Relaxed point defects in Ir2Sn3Te3 (R-3)

Each is one defect in a periodic cell, named by the atoms that it adds and removes. Nearby atoms may have rearranged, and its site needn't be the most stable one. Unless it was free, the lattice is the bulk crystal's, which may come from another functional.

Ir in place of one Sn atom (Ir17Sn23Te24, charge -1, atomic moments summing to 1.6 μB), loosely relaxed in r2SCAN+rVV10:
64
Lattice="-6.6189 11.4642 0 6.6189 11.4642 0 -6.6189 3.8214 -10.8275" pbc="T T T"
Te -7.898 9.608 -10.808
Te -1.024 12.055 -9.775
Te -9.95 16.064 -9.79
Te -2.283 17.76 -9.768
Ir -6.607 7.656 -9.503
Ir -9.935 13.37 -9.513
Ir -3.324 13.375 -9.499
Ir -6.61 19.122 -9.48
Sn -4.416 9.006 -9.063
Sn -9.832 10.821 -9.024
Sn -5.576 14.557 -9.023
Sn -5.503 5.689 -8.225
Sn -2.175 15.31 -8.212
Sn -5.571 24.852 -8.233
Sn -1.076 9.52 -8.029
Sn -7.731 17.261 -8.044
Sn -4.453 19.087 -8.015
Sn -7.657 8.371 -7.221
Sn -3.443 12.099 -7.228
Sn -8.778 13.93 -7.236
Ir -6.627 15.286 -6.751
Ir 0.008 15.281 -6.781
Ir -3.322 9.556 -6.738
Ir -3.294 21.023 -6.733
Te -3.282 6.897 -6.462
Te -4.321 16.64 -6.469
Te -5.618 22.304 -6.467
Te -5.646 9.403 -5.405
Te -8.877 11.652 -5.434
Te -5.328 13.337 -5.421
Te -1.286 13.409 -5.414
Te 2.275 15.099 -5.409
Te -0.953 17.342 -5.433
Te -0.981 4.449 -4.353
Te -2.291 10.11 -4.35
Te -3.309 19.841 -4.328
Ir -3.318 5.724 -4.084
Ir 0.007 11.469 -4.088
Ir -3.261 17.188 -4.098
Ir -6.623 11.459 -4.05
Sn 2.165 12.828 -3.609
Sn -3.154 14.667 -3.604
Sn 1.017 18.346 -3.597
Sn -2.171 7.659 -2.798
Sn 1.121 9.506 -2.802
Sn -5.481 17.218 -2.756
Sn -1.057 1.895 -2.61
Sn -4.462 11.446 -2.592
Sn -1.136 21.028 -2.615
Sn -1.046 12.199 -1.811
Sn 3.213 15.935 -1.797
Ir -2.44 17.789 -1.678
Ir 0.009 7.646 -1.356
Ir -3.294 13.396 -1.339
Ir 3.306 13.388 -1.325
Ir -0.083 19.046 -1.327
Te -4.382 8.964 -1.062
Te -5.61 14.672 -1.052
Te 3.345 10.727 -1.047
Te -2.224 15.651 -0.171
Te 2.36 7.442 -0.066
Te -0.977 9.696 -0.001
Te 0.968 13.243 -0.01
Te 1.286 17.151 -0.017

Ir in place of one Sn atom (Ir17Sn23Te24, charge -3, atomic moments summing to 1.7 μB), relaxed in r2SCAN+rVV10:
64
Lattice="-6.6189 11.4642 0 6.6189 11.4642 0 -6.6189 3.8214 -10.8275" pbc="T T T"
Te -7.928 9.572 -10.795
Te -7.517 13.546 -10.779
Te -9.946 16.044 -9.773
Te -7.607 23.566 -9.791
Ir -3.325 13.274 -9.587
Te -2.29 17.501 -9.628
Ir -6.631 7.624 -9.496
Ir -9.905 13.387 -9.509
Ir -6.61 19.124 -9.474
Sn -4.475 8.986 -9.026
Sn -9.827 10.845 -9.02
Sn -5.303 14.746 -8.925
Sn -5.586 5.62 -8.26
Sn 1.035 13.477 -8.266
Ir -2.519 15.372 -8.116
Sn -1.057 9.565 -8.047
Sn -7.688 17.276 -7.991
Sn -4.407 19.054 -8.049
Sn -3.4 12.146 -7.264
Sn -7.695 8.346 -7.234
Sn -8.759 13.95 -7.229
Ir -3.314 9.575 -6.757
Ir -3.31 21.031 -6.751
Ir -6.61 15.308 -6.71
Ir 0.014 15.295 -6.736
Te -3.269 6.898 -6.464
Te 0.996 10.879 -6.483
Te -4.242 16.603 -6.496
Te -1.309 13.446 -5.47
Te -1.002 17.318 -5.459
Te -5.653 9.413 -5.447
Te -8.884 11.66 -5.441
Te -5.326 13.336 -5.441
Te 2.268 15.099 -5.392
Te -2.3 10.131 -4.371
Te -3.359 19.84 -4.379
Te -1.008 4.421 -4.339
Ir -3.316 5.726 -4.069
Ir -6.621 11.463 -4.067
Ir -0.006 11.48 -4.095
Ir -3.302 17.187 -4.08
Sn 2.15 12.842 -3.608
Sn -3.189 14.635 -3.624
Sn 1.023 18.362 -3.64
Sn -2.181 7.676 -2.8
Sn 1.101 9.513 -2.799
Sn -5.559 17.215 -2.811
Sn -1.069 1.874 -2.598
Sn -4.454 11.447 -2.62
Sn -1.119 21.053 -2.633
Sn -1.048 12.165 -1.797
Sn 3.219 15.909 -1.78
Sn -2.168 17.742 -1.799
Ir -0.017 7.629 -1.367
Ir -3.3 13.375 -1.334
Ir 3.297 13.364 -1.321
Ir 0.005 19.097 -1.345
Te -4.321 9.003 -1.065
Te 3.341 10.698 -1.064
Te 0.991 3.2 -1.048
Te 2.256 7.408 -0.012
Te 0.975 13.262 -0.031
Te -2.255 15.462 -0.019
Te 1.294 17.165 -0.019

Ir in place of one Sn atom (Ir17Sn23Te24, charge -2, atomic moments summing to 0.9 μB), relaxed in r2SCAN+rVV10:
64
Lattice="-6.6189 11.4642 0 6.6189 11.4642 0 -6.6189 3.8214 -10.8275" pbc="T T T"
Te -7.93 9.566 -10.805
Te -7.54 13.537 -10.792
Te -9.947 16.044 -9.766
Te -7.603 23.566 -9.792
Ir -3.315 13.313 -9.577
Te -2.254 17.468 -9.629
Ir -6.622 7.63 -9.497
Ir -9.91 13.387 -9.503
Ir -6.601 19.122 -9.469
Sn -4.47 8.998 -9.029
Sn -9.828 10.837 -9.025
Sn -5.405 14.687 -8.975
Sn -5.558 5.654 -8.244
Sn 1.038 13.456 -8.243
Ir -2.538 15.315 -8.137
Sn -1.054 9.56 -8.039
Sn -7.687 17.274 -7.992
Sn -4.391 19.038 -8.042
Sn -3.398 12.155 -7.256
Sn -7.69 8.358 -7.242
Sn -8.757 13.948 -7.228
Ir -3.312 9.583 -6.757
Ir -0.05 15.323 -6.765
Ir -3.305 21.028 -6.751
Ir -6.595 15.3 -6.724
Te -3.271 6.906 -6.466
Te 0.998 10.873 -6.474
Te -4.195 16.571 -6.496
Te -5.65 9.419 -5.444
Te -8.884 11.664 -5.437
Te -5.323 13.334 -5.437
Te -1.31 13.447 -5.447
Te 2.245 15.106 -5.419
Te -0.995 17.347 -5.431
Te -2.297 10.129 -4.369
Te -3.364 19.841 -4.377
Te -1.004 4.425 -4.35
Ir -3.326 5.722 -4.081
Ir -6.621 11.466 -4.067
Ir -0.005 11.484 -4.091
Ir -3.297 17.186 -4.076
Sn 2.149 12.846 -3.607
Sn -3.19 14.638 -3.609
Sn 1.034 18.374 -3.626
Sn -2.18 7.668 -2.805
Sn 1.098 9.512 -2.803
Sn -5.558 17.217 -2.812
Sn -1.066 1.88 -2.6
Sn -4.456 11.45 -2.615
Sn -1.118 21.054 -2.637
Sn -1.048 12.18 -1.798
Sn 3.215 15.907 -1.788
Sn -2.164 17.744 -1.794
Ir -0.019 7.631 -1.367
Ir -3.301 13.378 -1.324
Ir 3.301 13.363 -1.319
Ir 0.006 19.103 -1.338
Te 0.994 3.207 -1.05
Te -4.321 9.004 -1.063
Te 3.342 10.701 -1.077
Te 2.259 7.416 -0.015
Te 0.98 13.259 -0.025
Te -2.251 15.464 -0.01
Te 1.299 17.166 -0.013

Ir in place of one Sn atom (Ir17Sn23Te24, charge -4, atomic moments summing to 0.8 μB), loosely relaxed in r2SCAN+rVV10:
64
Lattice="-6.6189 11.4642 0 6.6189 11.4642 0 -6.6189 3.8214 -10.8275" pbc="T T T"
Te -7.929 9.574 -10.793
Te -7.515 13.546 -10.779
Te -9.944 16.047 -9.773
Te -7.609 23.569 -9.803
Ir -3.331 13.249 -9.618
Te -2.276 17.426 -9.608
Ir -6.628 7.626 -9.499
Ir -9.909 13.39 -9.511
Ir -6.606 19.125 -9.473
Sn -4.475 8.994 -9.017
Sn -9.829 10.848 -9.02
Sn -5.274 14.746 -8.908
Sn -5.595 5.613 -8.267
Sn 1.027 13.479 -8.271
Sn -1.063 9.573 -8.055
Sn -4.394 19.037 -8.053
Ir -2.571 15.312 -8.032
Sn -7.685 17.283 -7.984
Sn -3.379 12.209 -7.265
Sn -7.704 8.338 -7.247
Sn -8.762 13.954 -7.233
Ir -3.313 9.606 -6.755
Ir -3.312 21.029 -6.756
Ir -6.616 15.31 -6.705
Ir 0.015 15.289 -6.73
Te -3.267 6.917 -6.462
Te 0.994 10.883 -6.483
Te -4.25 16.587 -6.481
Te -5.658 9.419 -5.457
Te -8.88 11.659 -5.452
Te -1.313 13.449 -5.465
Te -1.004 17.313 -5.463
Te -5.326 13.34 -5.439
Te 2.274 15.102 -5.397
Te -2.298 10.139 -4.367
Te -3.364 19.84 -4.38
Te -1.012 4.425 -4.335
Ir -3.316 5.732 -4.067
Ir -6.622 11.464 -4.068
Ir -0.001 11.485 -4.087
Ir -3.302 17.185 -4.078
Sn 2.153 12.837 -3.605
Sn -3.188 14.633 -3.625
Sn 1.02 18.364 -3.646
Sn -2.18 7.686 -2.802
Sn 1.102 9.516 -2.799
Sn -5.558 17.215 -2.807
Sn -1.071 1.874 -2.597
Sn -4.453 11.448 -2.624
Sn -1.123 21.053 -2.641
Sn -1.041 12.175 -1.797
Sn 3.227 15.911 -1.774
Sn -2.165 17.737 -1.802
Ir -0.018 7.629 -1.369
Ir 0.004 19.097 -1.351
Ir -3.3 13.375 -1.336
Ir 3.295 13.372 -1.329
Te 0.986 3.196 -1.053
Te -4.324 9.006 -1.068
Te 3.342 10.699 -1.078
Te 2.26 7.402 -0.027
Te 0.985 13.263 -0.029
Te -2.249 15.463 -0.024
Te 1.294 17.169 -0.018

Ir in place of one Te atom (Ir17Sn24Te23, charge +1, atomic moments summing to 1.8 μB), relaxed in r2SCAN+rVV10:
64
Lattice="-6.6189 11.4642 0 6.6189 11.4642 0 -6.6189 3.8214 -10.8275" pbc="T T T"
Te -7.937 9.603 -10.818
Te -4.37 11.277 -10.793
Te -7.585 13.518 -10.812
Te -5.603 17.048 -10.784
Te -8.886 19.283 -10.823
Te -5.337 20.989 -10.824
Te -0.999 12.078 -9.77
Te -9.952 16.026 -9.784
Ir -2.333 17.798 -9.703
Ir -6.739 7.54 -9.567
Ir -9.923 13.37 -9.502
Ir -3.308 13.389 -9.514
Ir -6.606 19.105 -9.476
Sn -4.503 8.963 -9.031
Sn -9.838 10.833 -9.003
Sn -5.56 14.549 -9.004
Sn -2.157 15.472 -8.35
Sn -5.514 5.647 -8.253
Sn -5.566 24.854 -8.221
Sn -4.308 19.013 -8.141
Sn -1.063 9.515 -8.013
Sn -7.716 17.255 -8.006
Sn -3.409 12.11 -7.239
Sn -8.788 13.919 -7.206
Sn -1.11 19.737 -7.237
Ir -0.003 15.291 -6.78
Ir -3.339 9.554 -6.746
Ir -6.627 15.271 -6.737
Ir -3.297 21.014 -6.741
Te -3.289 6.892 -6.462
Te -4.342 16.649 -6.472
Te -5.618 22.304 -6.461
Te -5.676 9.402 -5.447
Te -8.896 11.641 -5.402
Te -5.326 13.324 -5.438
Te -1.299 13.421 -5.442
Te 2.245 15.091 -5.373
Te -0.97 17.325 -5.405
Te -1.008 4.423 -4.359
Te -2.29 10.122 -4.377
Te -3.35 19.852 -4.36
Ir -3.324 5.716 -4.083
Ir -6.619 11.455 -4.068
Ir -0.003 11.485 -4.081
Ir -3.292 17.193 -4.091
Sn -3.186 14.639 -3.632
Sn 1.048 18.389 -3.615
Sn 2.175 12.826 -3.546
Sn -2.155 7.663 -2.827
Sn 1.099 9.51 -2.813
Sn -5.552 17.237 -2.825
Sn -1.037 1.891 -2.607
Sn -4.443 11.443 -2.621
Sn -1.103 21.054 -2.62
Sn -1.03 12.198 -1.797
Sn 3.214 15.956 -1.765
Sn -2.165 17.74 -1.796
Ir 0.002 7.646 -1.357
Ir -3.286 13.384 -1.331
Ir 0 19.097 -1.327
Ir 3.4 13.41 -1.164
Te -4.329 8.994 -1.058
Te 3.367 10.727 -1.055
Te -5.579 14.699 -1.083

Ir in place of one Te atom (Ir17Sn24Te23, charge -3), relaxed in r2SCAN+rVV10:
64
Lattice="-6.6189 11.4642 0 6.6189 11.4642 0 -6.6189 3.8214 -10.8275" pbc="T T T"
Te -7.892 9.553 -10.775
Te -4.321 11.311 -10.814
Te -7.574 13.504 -10.794
Te -5.604 17.04 -10.77
Te -1.003 12.103 -9.773
Te -9.947 16.026 -9.777
Ir -2.286 17.907 -9.721
Ir -6.512 7.682 -9.501
Ir -9.921 13.356 -9.493
Ir -3.298 13.426 -9.502
Ir -6.613 19.102 -9.473
Sn -4.432 9.044 -8.998
Sn -9.817 10.806 -9.008
Sn -5.547 14.573 -8.98
Sn -2.163 15.647 -8.445
Sn -5.545 5.678 -8.27
Sn -4.253 18.944 -8.236
Sn -5.567 24.871 -8.225
Sn -1.043 9.518 -8.012
Sn -7.703 17.272 -7.982
Sn -1.271 19.55 -7.399
Sn -3.385 12.14 -7.23
Sn -8.797 13.911 -7.199
Ir -0.013 15.304 -6.806
Ir -3.336 20.982 -6.763
Ir -3.287 9.588 -6.717
Ir -6.644 15.268 -6.716
Te -4.346 16.649 -6.463
Te -5.618 22.319 -6.467
Te -3.26 6.913 -6.438
Te -5.702 9.379 -5.478
Te -8.892 11.614 -5.435
Te -5.342 13.315 -5.42
Te -1.296 13.436 -5.448
Te 2.248 15.108 -5.413
Te -0.973 17.304 -5.384
Te -3.369 19.835 -4.38
Te -1.02 4.39 -4.321
Te -2.299 10.109 -4.326
Ir -3.319 5.715 -4.062
Ir -0.014 11.482 -4.09
Ir -3.308 17.176 -4.067
Ir -6.631 11.446 -4.049
Sn 2.157 12.844 -3.591
Sn -3.206 14.626 -3.622
Sn 1.055 18.422 -3.632
Sn -2.159 7.642 -2.786
Sn 1.108 9.521 -2.792
Sn -5.557 17.178 -2.771
Sn -4.449 11.437 -2.624
Sn -1.13 21.046 -2.629
Sn -1.089 1.84 -2.535
Sn -1.013 12.198 -1.776
Sn 3.207 15.897 -1.753
Sn -2.16 17.738 -1.798
Ir 0.009 7.635 -1.345
Ir -3.285 13.367 -1.337
Ir 3.255 13.371 -1.269
Ir -0.009 19.101 -1.33
Te -4.332 8.994 -1.052
Te -5.614 14.648 -1.053
Te 3.347 10.742 -1.041
Te -2.251 15.471 -0.023
Te 1.281 17.161 -0.005

Ir in place of one Te atom (Ir17Sn24Te23, charge +2, atomic moments summing to 1 μB), relaxed in r2SCAN+rVV10:
64
Lattice="-6.6189 11.4642 0 6.6189 11.4642 0 -6.6189 3.8214 -10.8275" pbc="T T T"
Te -7.933 9.604 -10.819
Te -4.364 11.281 -10.797
Te -7.581 13.517 -10.812
Te -5.599 17.054 -10.782
Te -5.34 20.991 -10.822
Te -0.995 12.074 -9.771
Te -9.954 16.023 -9.787
Ir -2.349 17.788 -9.671
Ir -6.774 7.503 -9.592
Ir -9.921 13.37 -9.509
Ir -3.302 13.387 -9.51
Ir -6.608 19.106 -9.48
Sn -4.498 8.959 -9.045
Sn -9.835 10.836 -9.002
Sn -5.558 14.541 -9.006
Sn -5.516 5.63 -8.254
Sn -2.151 15.455 -8.338
Sn -5.561 24.846 -8.219
Sn -4.329 19.024 -8.128
Sn -1.07 9.517 -8.014
Sn -7.72 17.254 -8.01
Sn -3.412 12.104 -7.238
Sn -8.783 13.919 -7.212
Sn -1.117 19.728 -7.234
Ir -0.002 15.281 -6.771
Ir -3.348 9.548 -6.746
Ir -6.622 15.274 -6.741
Ir -3.3 21.016 -6.74
Te -3.297 6.888 -6.468
Te -4.35 16.654 -6.47
Te -5.618 22.302 -6.453
Te -5.681 9.401 -5.452
Te -8.895 11.64 -5.408
Te -5.323 13.325 -5.442
Te -1.297 13.415 -5.434
Te 2.252 15.089 -5.374
Te -0.962 17.316 -5.402
Te -1.002 4.423 -4.363
Te -2.299 10.128 -4.377
Te -3.346 19.858 -4.354
Ir -3.32 5.713 -4.086
Ir -6.619 11.457 -4.074
Ir -0.005 11.485 -4.074
Ir -3.288 17.201 -4.102
Sn -3.187 14.644 -3.639
Sn 1.052 18.391 -3.62
Sn 2.183 12.821 -3.547
Sn -2.145 7.657 -2.834
Sn 1.097 9.51 -2.816
Sn -5.549 17.251 -2.835
Sn -1.06 1.888 -2.638
Sn -4.453 11.447 -2.615
Sn -1.094 21.059 -2.618
Sn -1.039 12.204 -1.797
Sn 3.204 15.966 -1.768
Sn -2.162 17.749 -1.802
Ir 0.007 7.648 -1.359
Ir -3.3 13.396 -1.328
Ir 0.008 19.099 -1.328
Te -4.328 8.996 -1.059
Ir 3.426 13.427 -1.127
Te -5.568 14.712 -1.055
Te 3.391 10.735 -1.042
Te -2.262 15.469 0

Te in place of one Sn atom (Ir16Sn23Te25, charge -2), relaxed in r2SCAN+rVV10:
64
Lattice="-6.6189 11.4642 0 6.6189 11.4642 0 -6.6189 3.8214 -10.8275" pbc="T T T"
Te -7.541 13.528 -10.792
Te -9.971 16.022 -9.792
Te -2.405 17.99 -9.781
Te -7.587 23.402 -9.785
Ir -6.603 7.689 -9.503
Ir -3.235 13.309 -9.535
Ir -9.904 13.356 -9.524
Ir -6.622 19.088 -9.472
Sn -4.447 9.033 -9.026
Sn -9.811 10.805 -9.025
Sn -5.431 14.605 -8.977
Te -1.457 15.196 -8.953
Sn -5.55 24.824 -8.281
Sn -5.465 5.726 -8.2
Sn -1.068 9.497 -8.017
Sn -7.723 17.226 -8.031
Sn -4.491 19.085 -7.974
Sn -7.664 8.374 -7.217
Sn -3.372 12.137 -7.223
Sn -8.774 13.908 -7.237
Ir 0.072 15.248 -6.778
Ir -3.319 9.577 -6.735
Ir -6.638 15.27 -6.745
Ir -3.296 21.024 -6.733
Te -3.249 6.916 -6.46
Te -4.343 16.655 -6.487
Te -5.627 22.29 -6.464
Te -1.01 17.315 -5.474
Te -5.652 9.413 -5.417
Te -8.885 11.651 -5.42
Te -5.326 13.335 -5.436
Te -1.288 13.447 -5.438
Te 2.274 15.096 -5.408
Te -2.303 10.131 -4.353
Te -7.625 15.873 -4.36
Te -3.323 19.851 -4.359
Ir -3.315 5.732 -4.101
Ir -6.621 11.469 -4.053
Ir -0.012 11.483 -4.094
Ir -3.316 17.198 -4.079
Sn 2.152 12.83 -3.623
Sn -3.207 14.648 -3.627
Sn 1.022 18.345 -3.645
Sn -2.157 7.666 -2.823
Sn 1.096 9.503 -2.833
Sn -5.564 17.208 -2.806
Sn -1.063 1.883 -2.588
Sn -4.457 11.447 -2.61
Sn -1.093 21.058 -2.601
Sn -1.05 12.188 -1.805
Sn 3.216 15.934 -1.821
Sn -2.149 17.723 -1.817
Ir 0.003 7.65 -1.368
Ir -3.306 13.382 -1.338
Ir 3.286 13.395 -1.347
Ir 0.015 19.068 -1.345
Te -4.31 8.976 -1.08
Te 3.33 10.709 -1.083
Te 0.994 3.206 -1.047
Te -1.293 5.771 -0.018
Te 2.269 7.461 -0.006
Te 0.97 13.231 -0.02
Te -2.268 15.464 -0.016
Te 1.319 17.126 -0.008

Te in place of one Sn atom (Ir16Sn23Te25, charge -1, atomic moments summing to 0.7 μB), relaxed in r2SCAN+rVV10:
64
Lattice="-6.6189 11.4642 0 6.6189 11.4642 0 -6.6189 3.8214 -10.8275" pbc="T T T"
Te -4.351 11.295 -10.824
Te -7.542 13.529 -10.799
Te -9.964 16.019 -9.791
Te -2.355 17.891 -9.771
Te -7.586 23.424 -9.787
Ir -6.611 7.674 -9.502
Ir -3.248 13.34 -9.536
Ir -9.899 13.35 -9.524
Ir -6.618 19.095 -9.475
Sn -4.456 9.034 -9.026
Sn -9.806 10.802 -9.025
Sn -5.458 14.601 -8.978
Te -1.45 15.198 -8.98
Sn -5.443 5.733 -8.202
Sn -5.512 24.788 -8.227
Sn -1.067 9.501 -8.018
Sn -7.722 17.23 -8.032
Sn -4.501 19.072 -7.951
Sn -7.672 8.369 -7.219
Sn -3.379 12.14 -7.227
Sn -8.768 13.903 -7.239
Ir 0.054 15.26 -6.807
Ir -3.319 9.578 -6.741
Ir -6.643 15.273 -6.739
Ir -3.299 21.025 -6.732
Te -3.25 6.915 -6.46
Te -4.345 16.645 -6.48
Te -5.627 22.293 -6.463
Te -1.008 17.313 -5.473
Te -5.653 9.417 -5.425
Te -8.887 11.652 -5.419
Te -5.328 13.336 -5.437
Te -1.292 13.448 -5.447
Te 2.267 15.103 -5.415
Te -1.008 4.42 -4.361
Te -2.303 10.133 -4.358
Te -3.33 19.849 -4.359
Ir -3.321 5.731 -4.098
Ir -6.62 11.468 -4.058
Ir -0.012 11.489 -4.1
Ir -3.313 17.196 -4.079
Sn 2.148 12.839 -3.617
Sn -3.206 14.646 -3.626
Sn 1.023 18.356 -3.647
Sn -2.166 7.669 -2.816
Sn 1.092 9.506 -2.837
Sn -5.563 17.212 -2.812
Sn -1.059 1.887 -2.596
Sn -4.459 11.449 -2.607
Sn -1.096 21.06 -2.606
Sn -1.048 12.19 -1.807
Sn 3.212 15.931 -1.818
Sn -2.148 17.726 -1.818
Ir 0.004 7.65 -1.369
Ir -3.301 13.383 -1.335
Ir 3.297 13.389 -1.334
Ir 0.013 19.072 -1.345
Te -4.317 8.982 -1.078
Te 3.317 10.707 -1.098
Te -5.62 14.673 -1.049
Te -1.286 5.778 -0.011
Te 0.974 13.229 -0.009
Te -2.267 15.468 -0.014
Te 1.316 17.134 -0.009

Te in place of one Ir atom (Ir15Sn24Te25, charge +1), relaxed in r2SCAN+rVV10:
64
Lattice="-6.6189 11.4642 0 6.6189 11.4642 0 -6.6189 3.8214 -10.8275" pbc="T T T"
Te -1.01 12.078 -9.772
Te -9.92 16.014 -9.819
Te -2.532 17.713 -9.728
Ir -9.926 13.371 -9.512
Ir -3.326 13.364 -9.505
Ir -6.641 19.107 -9.488
Te -6.412 7.652 -9.268
Sn -4.075 9.145 -9.114
Sn -9.84 10.816 -9.044
Sn -5.572 14.562 -9.032
Sn -2.181 15.31 -8.227
Sn -5.566 24.854 -8.232
Sn -5.196 5.513 -7.994
Sn -7.691 17.229 -8.037
Sn -4.505 19.083 -8.002
Sn -7.623 21.016 -8.013
Sn -3.41 12.125 -7.205
Sn -8.776 13.905 -7.234
Sn -1.119 19.779 -6.885
Ir -0.011 15.252 -6.75
Ir -3.261 9.578 -6.72
Ir -6.626 15.262 -6.744
Ir -3.339 21.034 -6.73
Te 1 10.889 -6.469
Te -4.342 16.63 -6.464
Te -3.168 6.93 -6.423
Te -5.598 9.421 -5.378
Te -8.89 11.646 -5.43
Te -5.341 13.326 -5.426
Te -1.313 13.392 -5.417
Te 2.264 15.072 -5.376
Te -0.968 17.263 -5.334
Te -1.035 4.415 -4.378
Te -3.37 19.862 -4.35
Te -2.293 10.14 -4.343
Ir -3.34 5.722 -4.104
Ir -6.628 11.464 -4.06
Ir -0.008 11.477 -4.105
Ir -3.316 17.206 -4.107
Sn 2.149 12.798 -3.613
Sn -3.246 14.647 -3.649
Sn 1.056 18.388 -3.583
Sn -5.595 17.28 -2.895
Sn -2.211 7.674 -2.811
Sn 1.098 9.54 -2.811
Sn -1.095 1.886 -2.622
Sn -4.457 11.44 -2.615
Sn -1.119 21.081 -2.6
Sn -1.039 12.186 -1.821
Sn 3.135 15.915 -1.837
Sn -2.166 17.775 -1.843
Ir -0.027 7.681 -1.409
Ir -3.276 13.376 -1.368
Ir 3.253 13.37 -1.34
Te -5.549 14.707 -1.35
Ir -0.013 19.113 -1.323
Te -4.339 8.999 -1.061
Te 3.326 10.721 -1.049
Te -1.473 5.872 -0.159
Te -2.207 15.455 -0.098
Te 2.245 7.498 -0.038
Te -0.977 9.706 -0.011
Te 0.933 13.223 -0.023
Te 1.264 17.153 -0.01

Te in place of one Ir atom (Ir15Sn24Te25, charge +3), relaxed in r2SCAN+rVV10:
64
Lattice="-6.6189 11.4642 0 6.6189 11.4642 0 -6.6189 3.8214 -10.8275" pbc="T T T"
Te -1.062 12.042 -9.801
Te -9.881 15.996 -9.793
Te -2.299 17.828 -9.791
Ir -6.609 7.703 -9.517
Ir -9.879 13.334 -9.52
Ir -3.381 13.355 -9.525
Ir -6.618 19.109 -9.478
Sn -4.44 9.069 -9.042
Sn -9.787 10.777 -9.038
Sn -5.637 14.551 -9.039
Sn -5.208 5.944 -8.315
Sn -2.535 15.437 -8.33
Sn -5.486 24.476 -8.318
Sn -1.086 9.518 -8.038
Sn -7.693 17.24 -8.023
Sn -4.462 19.116 -8.031
Sn -7.653 8.442 -7.234
Sn -3.488 12.089 -7.238
Sn -8.727 13.874 -7.229
Te -0.02 15.29 -7.1
Ir -3.32 9.561 -6.733
Ir -6.61 15.277 -6.727
Ir -3.305 21.031 -6.729
Te -3.209 6.922 -6.423
Te 0.989 10.796 -6.435
Te -4.372 16.673 -6.435
Te -5.631 9.415 -5.408
Te -8.875 11.629 -5.417
Te -5.338 13.338 -5.408
Te -4.156 3.59 -5.325
Te -1.427 13.265 -5.31
Te -1.04 17.543 -5.314
Te -3.336 19.863 -4.352
Te -2.311 10.119 -4.339
Te -7.599 15.889 -4.342
Ir -3.29 5.727 -4.077
Ir -6.617 11.458 -4.056
Ir -0.001 11.463 -4.075
Ir -3.322 17.202 -4.071
Sn 2.183 12.803 -3.594
Sn -3.251 14.646 -3.582
Sn 1.076 18.403 -3.583
Sn -2.151 7.667 -2.799
Sn 1.103 9.499 -2.793
Sn -5.571 17.227 -2.801
Sn -1.061 1.878 -2.599
Sn -4.469 11.449 -2.587
Sn -1.104 21.062 -2.6
Sn -1.048 12.18 -1.785
Sn 3.209 15.929 -1.795
Sn -2.163 17.743 -1.791
Ir 0 7.638 -1.345
Ir -3.308 13.381 -1.301
Ir 3.302 13.379 -1.311
Ir 0.005 19.098 -1.31
Te -4.314 8.983 -1.074
Te 3.323 10.711 -1.069
Te -5.621 14.693 -1.069
Te -1.282 5.773 -0.013
Te 2.255 7.464 -0.013
Te -0.974 9.683 -0.019
Te 0.97 13.232 -0.003
Te -2.269 15.472 -0.007
Te 1.298 17.156 -0.01

Te in place of one Ir atom (Ir15Sn24Te25, charge -1), relaxed in r2SCAN+rVV10:
64
Lattice="-6.6189 11.4642 0 6.6189 11.4642 0 -6.6189 3.8214 -10.8275" pbc="T T T"
Te -7.945 9.611 -10.823
Te -4.376 11.272 -10.819
Te -5.655 17.057 -10.792
Te -8.888 19.297 -10.798
Te -5.317 20.957 -10.8
Te -7.533 13.538 -10.738
Sn -1.284 15.124 -9.809
Te -7.668 23.372 -9.767
Te -9.922 16.011 -9.729
Te -2.315 17.79 -9.702
Ir -3.287 13.335 -9.577
Ir -6.63 7.746 -9.488
Ir -9.885 13.34 -9.459
Ir -6.62 19.1 -9.431
Sn -4.465 9.078 -9.002
Sn -9.809 10.79 -8.99
Sn -5.409 14.636 -8.916
Sn -5.322 5.929 -8.235
Sn -5.511 24.548 -8.248
Sn -1.09 9.475 -7.968
Sn -7.703 17.233 -7.982
Sn -4.496 19.039 -7.902
Sn -7.688 8.443 -7.194
Sn -3.432 12.161 -7.232
Sn -8.758 13.908 -7.159
Te -0.258 15.304 -7.185
Ir -3.337 9.596 -6.708
Ir -6.626 15.286 -6.685
Ir -3.335 21.035 -6.692
Te -3.223 6.934 -6.39
Te 0.957 10.793 -6.39
Te -4.288 16.613 -6.432
Te -5.649 9.445 -5.39
Te -5.355 13.345 -5.388
Te -2.298 23.103 -5.363
Te -4.236 3.622 -5.284
Te -1.485 13.26 -5.289
Te -1.055 17.593 -5.322
Te -0.994 4.44 -4.307
Te -2.349 10.12 -4.3
Te -3.387 19.873 -4.306
Ir -3.295 5.743 -4.027
Ir -0.047 11.448 -4.033
Ir -6.638 11.469 -4.015
Ir -3.349 17.232 -4.016
Sn 2.115 12.843 -3.577
Sn 1.057 18.399 -3.574
Sn -3.252 14.675 -3.547
Sn 1.021 5.761 -2.77
Sn 1.035 9.467 -2.804
Sn -2.193 7.692 -2.743
Sn -1.112 21.069 -2.55
Sn -1.086 1.883 -2.547
Sn -4.487 11.463 -2.546
Sn 3.203 15.926 -1.775
Sn -2.166 17.739 -1.773
Sn -1.072 12.169 -1.739
Ir -0.029 7.643 -1.313
Ir -3.322 13.389 -1.266
Ir 3.262 13.393 -1.3
Ir 0.007 19.077 -1.293
Te 3.212 10.69 -1.123
Te 0.974 3.233 -1.017
Te -4.324 9.002 -1.015
